Relaxed crystal structures

Bi6SbO12 (R-3), relaxed in r2SCAN:
{"group": "R-3", "cell": {"a": 10.328, "c": 9.416}, "sites": [["Bi", "18f", 0.0469, 0.2425, 0.66], ["Sb", "3a", 0, 0, 0], ["O", "18f", 0.0388, 0.2046, 0.3882], ["O", "18f", 0.045, 0.1802, 0.8843]]}

Bi17W3O34 (P1), relaxed in r2SCAN:
{"group": "P1", "cell": {"a": 10.34, "b": 10.458, "c": 10.461, "alpha": 108.45, "beta": 105.95, "gamma": 113.49}, "sites": [["Bi", "1a", 0, 0, 0], ["Bi", "1a", 0.0113, 0.3306, 0.8563], ["Bi", "1a", 0.1683, 0.0629, 0.6852], ["Bi", "1a", 0.225, 0.3868, 0.5402], ["Bi", "1a", 0.2545, 0.7391, 0.4792], ["Bi", "1a", 0.335, 0.103, 0.3965], ["Bi", "1a", 0.4114, 0.8192, 0.1868], ["Bi", "1a", 0.4545, 0.1434, 0.0651], ["Bi", "1a", 0.5172, 0.4873, 0.9276], ["Bi", "1a", 0.5845, 0.8478, 0.8502], ["Bi", "1a", 0.6787, 0.5383, 0.671], ["Bi", "1a", 0.7144, 0.9197, 0.5852], ["Bi", "1a", 0.7628, 0.2515, 0.457], ["Bi", "1a", 0.8078, 0.5928, 0.359], ["Bi", "1a", 0.8764, 0.9401, 0.2771], ["Bi", "1a", 0.9035, 0.3015, 0.1605], ["Bi", "1a", 0.9681, 0.6612, 0.083], ["W", "1a", 0.0781, 0.6677, 0.7687], ["W", "1a", 0.324, 0.4259, 0.2464], ["W", "1a", 0.622, 0.2161, 0.8185], ["O", "1a", 0.0496, 0.9362, 0.2021], ["O", "1a", 0.0638, 0.2515, 0.0793], ["O", "1a", 0.1552, 0.8747, 0.8317], ["O", "1a", 0.1774, 0.6716, 0.9474], ["O", "1a", 0.1977, 0.6445, 0.6782], ["O", "1a", 0.2209, 0.5024, 0.3551], ["O", "1a", 0.2873, 0.2721, 0.6672], ["O", "1a", 0.2767, 0.7947, 0.3018], ["O", "1a", 0.2934, 0.2897, 0.3715], ["O", "1a", 0.3265, 0.5341, 0.1442], ["O", "1a", 0.3311, 0.2605, 0.1134], ["O", "1a", 0.4495, 0.0639, 0.6458], ["O", "1a", 0.3848, 0.0226, 0.2097], ["O", "1a", 0.5154, 0.2738, 0.9335], ["O", "1a", 0.4977, 0.806, 0.6099], ["O", "1a", 0.5441, 0.6066, 0.7901], ["O", "1a", 0.5248, 0.551, 0.3847], ["O", "1a", 0.5925, 0.284, 0.5132], ["O", "1a", 0.6422, 0.41, 0.8104], ["O", "1a", 0.6595, 0.1191, 0.9455], ["O", "1a", 0.6391, 0.9977, 0.4024], ["O", "1a", 0.6774, 0.3313, 0.2508], ["O", "1a", 0.7632, 0.642, 0.1144], ["O", "1a", 0.776, 0.8827, 0.7922], ["O", "1a", 0.7579, 0.1484, 0.7279], ["O", "1a", 0.8169, -0.0214, 0.0713], ["O", "1a", 0.8709, 0.3854, 0.9884], ["O", "1a", 0.8914, 0.5879, 0.5783], ["O", "1a", 0.9124, 0.6735, 0.8619], ["O", "1a", 0.9894, 0.1959, 0.4038], ["O", "1a", 1.0179, 0.8951, 0.4578], ["O", "1a", 0.9458, 0.4119, 0.6937], ["O", "1a", 0.9772, 0.568, 0.2997], ["O", "1a", 0.993, 0.1069, 0.7142]]}

Bi25AlO40 (P23), no spin, relaxed in r2SCAN:
{"group": "P23", "cell": {"a": 10.233}, "sites": [["Al", "1a", 0, 0, 0], ["Bi", "1b", 0.5, 0.5, 0.5], ["Bi", "12j", 0.0143, 0.1724, 0.314], ["Bi", "12j", 0.5159, 0.6802, 0.824], ["O", "4e", 0.1938, 0.1938, 0.1938], ["O", "4e", 0.6849, 0.6849, 0.6849], ["O", "4e", 0.3874, 0.3874, 0.3874], ["O", "4e", 0.8986, 0.8986, 0.8986], ["O", "12j", 0.0139, 0.3636, 0.7515], ["O", "12j", 0.5123, 0.868, 0.2432]]}

Bi25AlO39 (R3), no spin, relaxed in r2SCAN:
{"group": "R3", "cell": {"a": 14.559, "c": 17.477}, "sites": [["Al", "3a", 0, 0, 0.0042], ["Bi", "3a", 0, 0, 0.4786], ["Bi", "9b", 0.8452, 0.8623, 0.1594], ["Bi", "9b", 0.9375, 0.7232, 0.046], ["Bi", "9b", 0.0383, 0.2704, 0.942], ["Bi", "9b", 0.1744, 0.1541, 0.8435], ["Bi", "9b", 0.847, 0.8551, 0.6693], ["Bi", "9b", 0.9496, 0.7335, 0.541], ["Bi", "9b", 0.0394, 0.2705, 0.4437], ["Bi", "9b", 0.1872, 0.1673, 0.3295], ["O", "3a", 0, 0, 0.1953], ["O", "9b", 0.2599, 0.1297, 0.9377], ["O", "3a", 0, 0, 0.6951], ["O", "9b", 0.2452, 0.1224, 0.438], ["O", "9b", 0.8586, 0.9344, 0.5392], ["O", "3a", 0, 0, 0.9027], ["O", "9b", 0.8695, 0.9493, 0.0433], ["O", "9b", 0.9744, 0.2923, 0.043], ["O", "9b", 0.1998, 0.0398, 0.7913], ["O", "9b", 0.7826, 0.9531, 0.2015], ["O", "9b", 0.0467, 0.7213, 0.9682], ["O", "9b", 0.9739, 0.2928, 0.5422], ["O", "9b", 0.2074, 0.0475, 0.2856], ["O", "9b", 0.7874, 0.9512, 0.7017], ["O", "9b", 0.0508, 0.7181, 0.4658]]}

Bi6SbO12 (R-3), relaxed in PBEsol:
{"group": "R-3", "cell": {"a": 10.23, "c": 9.428}, "sites": [["Bi", "18f", 0.0473, 0.249, 0.6555], ["Sb", "3a", 0, 0, 0], ["O", "18f", 0.039, 0.2108, 0.3927], ["O", "18f", 0.0443, 0.1839, 0.8856]]}
